Relaxed point defects in Cu2HgSnSe4 (I-42m)

Each is one defect in a periodic cell, named by the atoms that it adds and removes. Nearby atoms may have rearranged, and its site needn't be the most stable one. Unless it was free, the lattice is the bulk crystal's, which may come from another functional.

One interstitial H atom (Cu12HHg6Se24Sn6, charge +1), loosely relaxed in HSE06:
49
Lattice="2.9321 -8.7962 -5.7412 2.9321 8.7962 -5.7412 8.7962 -2.9321 5.7412" pbc="T T T"
Cu 5.878 -2.952 -8.615
H 6.496 2.038 -7.823
Se 4.451 -1.433 -7.359
Se 7.287 -4.459 -7.344
Se 10.304 -1.44 -7.344
Se 4.42 4.447 -7.304
Se 7.506 1.231 -7.102
Sn 5.861 -5.879 -5.765
Hg 8.804 -2.972 -5.749
Sn 5.78 -0.111 -5.636
Se 7.288 -7.27 -4.162
Se 4.513 -4.378 -4.185
Se 13.129 -1.431 -4.192
Se 4.43 7.274 -4.169
Se 10.333 -4.439 -4.142
Se 7.317 -1.445 -4.116
Se 4.447 1.436 -4.129
Se 10.325 1.405 -4.134
Se 7.245 4.472 -4.118
Cu 2.634 -5.479 -3.309
Cu 5.925 -8.862 -2.973
Cu 8.821 -5.88 -2.899
Cu 2.927 0.001 -2.882
Cu 8.804 0.001 -2.854
Cu 11.731 2.931 -2.862
Cu 5.894 -2.914 -2.803
Cu 11.737 -2.933 -2.848
Cu 5.875 2.915 -2.834
Se 10.216 -7.394 -1.617
Se 7.424 -4.351 -1.612
Se 4.354 -1.501 -1.6
Se 10.227 -1.514 -1.601
Se 1.511 1.514 -1.619
Se 7.392 1.509 -1.593
Se 10.21 4.34 -1.604
Sn 8.777 -8.792 -0.033
Hg 11.683 -5.852 -0.032
Sn 2.938 -2.912 -0.017
Sn 8.813 -2.915 0.004
Hg 5.876 0.006 -0.009
Hg 11.682 -0.012 0.017
Sn 8.802 2.932 0.003
Hg 6.027 -5.643 0.168
Se 10.215 -4.349 1.595
Se 7.376 -1.516 1.587
Se 10.214 1.519 1.604
Cu 5.875 -2.936 2.868
Cu 8.794 -0.01 2.853
Hg 8.811 -2.941 5.692

One interstitial H atom (Cu12HHg6Se24Sn6, atomic moments summing to 0.7 μB), relaxed in HSE06:
49
Lattice="2.9321 -8.7962 -5.7412 2.9321 8.7962 -5.7412 8.7962 -2.9321 5.7412" pbc="T T T"
Cu 5.864 -2.967 -8.619
H 6.503 2.036 -7.839
Se 4.463 -1.424 -7.362
Se 10.319 -1.432 -7.352
Se 7.294 -4.447 -7.339
Se 4.434 4.465 -7.304
Se 7.532 1.24 -7.092
Sn 5.869 -5.874 -5.764
Hg 8.825 -2.949 -5.751
Sn 5.787 -0.098 -5.629
Se 7.278 -7.289 -4.161
Se 4.494 -4.383 -4.183
Se 13.133 -1.454 -4.179
Se 4.402 7.273 -4.161
Se 10.319 -4.446 -4.142
Se 7.311 -1.463 -4.118
Se 4.424 1.432 -4.121
Se 10.301 1.394 -4.129
Se 7.234 4.446 -4.114
Cu 2.631 -5.5 -3.302
Cu 5.908 -8.875 -2.972
Cu 8.811 -5.895 -2.906
Cu 2.912 -0.016 -2.893
Cu 8.787 -0.01 -2.857
Cu 11.718 2.915 -2.871
Cu 8.797 5.842 -2.884
Cu 5.882 -2.922 -2.804
Cu 11.725 -2.94 -2.844
Cu 5.858 2.906 -2.829
Se 10.222 -7.389 -1.622
Se 7.442 -4.337 -1.626
Se 4.36 -1.492 -1.606
Se 10.235 -1.501 -1.601
Se 1.517 1.522 -1.628
Se 7.403 1.523 -1.591
Se 10.224 4.348 -1.606
Sn 8.785 -8.785 -0.023
Hg 11.695 -5.841 -0.045
Sn 2.95 -2.893 0.001
Sn 8.824 -2.902 0.01
Hg 0.03 0.01 -0.042
Hg 5.886 0.019 -0.011
Hg 11.706 0.007 0.018
Sn 8.816 2.949 0.005
Hg 6.068 -5.606 0.185
Se 10.207 -4.371 1.592
Se 7.355 -1.524 1.585
Se 10.201 1.506 1.602
Cu 8.778 -0.021 2.846

One interstitial H atom (Cu12HHg6Se24Sn6, charge -1), loosely relaxed in HSE06:
49
Lattice="2.9321 -8.7962 -5.7412 2.9321 8.7962 -5.7412 8.7962 -2.9321 5.7412" pbc="T T T"
Cu 5.778 -2.919 -8.601
Se 7.723 1.873 -7.754
Se 7.23 -4.442 -7.362
Se 10.238 -1.481 -7.315
Se 4.419 -1.386 -7.335
Se 4.375 4.389 -7.282
Sn 6.003 0.184 -5.856
Sn 5.802 -5.875 -5.814
Sn 11.666 -0.026 -5.77
Hg 8.616 -2.887 -5.658
Hg 14.61 -2.935 -5.71
Sn 5.809 5.823 -5.722
Hg 2.955 2.807 -5.605
Hg 8.817 2.959 -5.59
Se 7.342 -7.325 -4.347
Se 4.346 -4.382 -4.326
Se 10.26 -4.441 -4.183
Se 7.128 -1.466 -4.08
Se 13.084 -1.411 -4.143
Se 4.372 1.282 -4.053
Se 10.273 1.335 -4.105
Se 7.202 4.412 -4.094
Se 4.414 7.27 -4.13
Cu 5.959 -8.851 -2.98
Cu 8.723 -5.875 -2.958
Cu 2.843 -5.767 -2.968
Cu 5.791 -3.072 -2.877
Cu 11.695 -2.962 -2.861
Cu 8.739 -0.137 -2.906
Cu 5.744 2.865 -2.868
Cu 8.75 5.83 -2.851
H 5.68 -6.005 -2.759
Cu 2.822 -0.104 -2.843
Cu 11.666 2.869 -2.826
Se 7.391 1.505 -1.678
Se 10.106 -7.415 -1.65
Se 7.384 -4.372 -1.562
Se 4.287 -1.617 -1.622
Se 10.215 -1.528 -1.563
Se 1.421 1.478 -1.619
Se 10.177 4.324 -1.572
Hg 11.636 -5.772 -0.181
Hg 5.904 -0.077 -0.17
Sn 8.789 -2.944 -0.001
Sn 8.734 2.905 0
Se 10.129 -4.428 1.591
Se 7.317 -1.55 1.561
Se 10.163 1.501 1.585
Cu 8.724 -0.017 2.838
